Relaxed point defects in BaCu2Te2 (Pnma)

Each is one defect in a periodic cell, named by the atoms that it adds and removes. Nearby atoms may have rearranged, and its site needn't be the most stable one. Unless it was free, the lattice is the bulk crystal's, which may come from another functional.

One interstitial H atom (Ba12Cu24HTe24, charge +1), loosely relaxed in r2SCAN+rVV10:
61
Lattice="-10.0306 0 0 0 0 -11.4311 0 -13.2578 0" pbc="T T T"
Te -6.309 -12.099 -11.017
Te -6.598 -7.683 -10.988
Te -6.604 -3.277 -10.988
Cu -9.69 -12.176 -10.862
Cu -9.244 -7.776 -10.932
Cu -9.245 -3.362 -10.93
H -8.076 -11.998 -10.551
Cu -5.452 -9.818 -10.131
Cu -5.526 -5.473 -10.132
Cu -5.516 -1.113 -10.106
Te -9.807 -9.939 -9.491
Te -9.775 -5.55 -9.52
Te -9.801 -1.141 -9.507
Ba -2.665 -12.157 -9.379
Ba -2.584 -7.71 -9.418
Ba -2.581 -3.334 -9.423
Ba -7.606 -12.155 -7.73
Ba -7.587 -7.719 -7.725
Ba -7.593 -3.331 -7.727
Te -4.776 -9.948 -7.627
Te -4.769 -5.538 -7.643
Te -4.774 -1.132 -7.624
Cu -0.523 -9.894 -6.999
Cu -0.502 -5.472 -7.026
Cu -0.515 -1.053 -7.011
Cu -4.239 -12.186 -6.23
Te -1.593 -12.111 -6.186
Cu -4.225 -7.754 -6.231
Te -1.578 -7.68 -6.191
Cu -4.223 -3.359 -6.232
Te -1.577 -3.278 -6.194
Te -8.429 -9.949 -5.266
Te -8.439 -5.531 -5.258
Te -8.431 -1.119 -5.265
Cu -5.793 -9.881 -5.197
Cu -5.798 -5.463 -5.211
Cu -5.795 -1.048 -5.199
Cu -9.507 -12.175 -4.495
Cu -9.513 -7.754 -4.427
Cu -9.515 -3.336 -4.421
Te -5.243 -12.101 -3.808
Te -5.25 -7.678 -3.804
Te -5.251 -3.264 -3.805
Ba -2.409 -9.874 -3.745
Ba -2.425 -5.483 -3.715
Ba -2.41 -1.09 -3.745
Te -0.204 -12.085 -1.969
Ba -7.428 -9.859 -2.045
Ba -7.445 -5.476 -2.028
Ba -7.435 -1.082 -2.037
Te -0.239 -7.67 -1.929
Te -0.25 -3.244 -1.926
Cu -4.134 -12.143 -1.503
Cu -4.485 -7.735 -1.326
Cu -4.491 -3.33 -1.328
Te -3.394 -9.924 -0.468
Cu -0.759 -9.866 -0.523
Te -3.427 -5.521 -0.464
Cu -0.786 -5.439 -0.515
Te -3.432 -1.108 -0.463
Cu -0.793 -1.021 -0.534

One interstitial H atom (Ba12Cu24HTe24, charge -1), relaxed in r2SCAN+rVV10:
61
Lattice="-10.0306 0 0 0 0 -11.4311 0 -13.2578 0" pbc="T T T"
Cu -9.227 -12.133 -10.976
Te -6.554 -12.098 -10.995
Te -6.593 -7.712 -11.014
Cu -9.222 -3.429 -10.966
Te -6.547 -3.32 -10.991
Cu -9.242 -7.778 -10.939
Cu -5.517 -9.891 -10.149
Cu -5.521 -5.519 -10.148
Cu -5.537 -1.069 -10.145
Te -9.561 -1.14 -9.637
Te -9.777 -9.959 -9.514
Te -9.778 -5.577 -9.512
Ba -2.631 -12.176 -9.448
Ba -2.585 -7.76 -9.428
Ba -2.608 -3.33 -9.441
H -2.395 -1.107 -8.504
Ba -7.59 -7.756 -7.753
Ba -7.681 -12.205 -7.725
Te -4.795 -9.976 -7.652
Te -4.791 -5.56 -7.654
Ba -7.666 -3.316 -7.724
Te -4.983 -1.134 -7.599
Cu -1.095 -1.078 -7.574
Cu -0.534 -9.917 -7.03
Cu -0.531 -5.49 -7.025
Cu -4.219 -12.215 -6.265
Cu -4.237 -7.78 -6.254
Cu -4.221 -3.345 -6.266
Te -1.547 -12.166 -6.226
Te -1.588 -7.713 -6.201
Te -1.551 -3.266 -6.22
Te -8.431 -9.966 -5.268
Te -8.427 -5.555 -5.269
Cu -5.783 -9.904 -5.207
Cu -5.775 -5.475 -5.207
Te -8.419 -1.136 -5.181
Cu -5.819 -1.059 -5.104
Cu -9.52 -12.198 -4.452
Cu -9.502 -7.769 -4.452
Cu -9.519 -3.348 -4.448
Te -5.198 -12.109 -3.796
Ba -2.406 -9.935 -3.753
Te -5.238 -7.701 -3.815
Te -5.191 -3.294 -3.791
Ba -2.4 -5.494 -3.746
Ba -2.38 -1.089 -3.735
Te -0.228 -12.102 -1.959
Ba -7.419 -9.929 -2.033
Te -0.212 -7.699 -1.958
Ba -7.42 -5.49 -2.037
Te -0.222 -3.29 -1.951
Ba -7.416 -1.077 -1.97
Cu -4.438 -12.171 -1.316
Cu -4.469 -7.761 -1.341
Cu -4.417 -3.361 -1.304
Te -3.38 -9.936 -0.491
Cu -0.722 -9.892 -0.535
Te -3.373 -5.579 -0.483
Cu -0.719 -5.483 -0.533
Te -3.382 -1.123 -0.473
Cu -0.724 -1.052 -0.523

One interstitial H atom (Ba12Cu24HTe24, atomic moments summing to 0.7 μB), loosely relaxed in r2SCAN+rVV10:
61
Lattice="-10.0306 0 0 0 0 -11.4311 0 -13.2578 0" pbc="T T T"
Cu -9.235 -12.172 -10.968
Te -6.578 -12.118 -11.004
Te -6.59 -7.704 -11.007
Cu -9.224 -3.429 -10.965
Te -6.57 -3.292 -11.002
Cu -9.239 -7.784 -10.933
Cu -5.534 -9.907 -10.152
Cu -5.529 -5.489 -10.154
Cu -5.53 -1.067 -10.138
Te -9.587 -1.155 -9.631
Te -9.775 -9.977 -9.528
Ba -2.581 -7.757 -9.451
Te -9.78 -5.571 -9.523
Ba -2.591 -12.168 -9.444
Ba -2.574 -3.346 -9.437
H -2.327 -1.108 -8.338
Ba -7.584 -7.753 -7.751
Ba -7.624 -12.17 -7.738
Te -4.77 -9.975 -7.659
Te -4.769 -5.558 -7.659
Ba -7.608 -3.344 -7.734
Te -4.864 -1.134 -7.616
Cu -0.984 -1.081 -7.468
Cu -0.515 -9.906 -7.032
Cu -0.517 -5.494 -7.028
Cu -4.221 -12.197 -6.255
Cu -4.227 -7.778 -6.258
Cu -4.22 -3.358 -6.261
Te -1.56 -12.127 -6.193
Te -1.584 -7.709 -6.204
Te -1.564 -3.296 -6.186
Te -8.425 -9.96 -5.272
Te -8.427 -5.558 -5.272
Te -8.435 -1.129 -5.27
Cu -5.784 -9.899 -5.212
Cu -5.784 -5.478 -5.211
Cu -5.813 -1.057 -5.172
Cu -9.502 -12.188 -4.459
Cu -9.5 -3.344 -4.457
Cu -9.51 -7.769 -4.44
Te -5.229 -12.118 -3.808
Te -5.236 -7.701 -3.819
Te -5.228 -3.285 -3.809
Ba -2.414 -9.923 -3.735
Ba -2.41 -5.508 -3.725
Ba -2.394 -1.085 -3.726
Te -0.232 -12.114 -1.958
Ba -7.424 -9.913 -2.04
Ba -7.421 -5.497 -2.041
Te -0.227 -3.284 -1.956
Ba -7.435 -1.079 -2.039
Te -0.223 -7.703 -1.942
Cu -4.481 -12.185 -1.32
Cu -4.477 -7.763 -1.341
Cu -4.479 -3.349 -1.32
Te -3.415 -9.958 -0.493
Cu -0.766 -9.9 -0.536
Te -3.409 -5.556 -0.486
Cu -0.757 -5.479 -0.538
Te -3.406 -1.128 -0.47
Cu -0.773 -1.057 -0.523
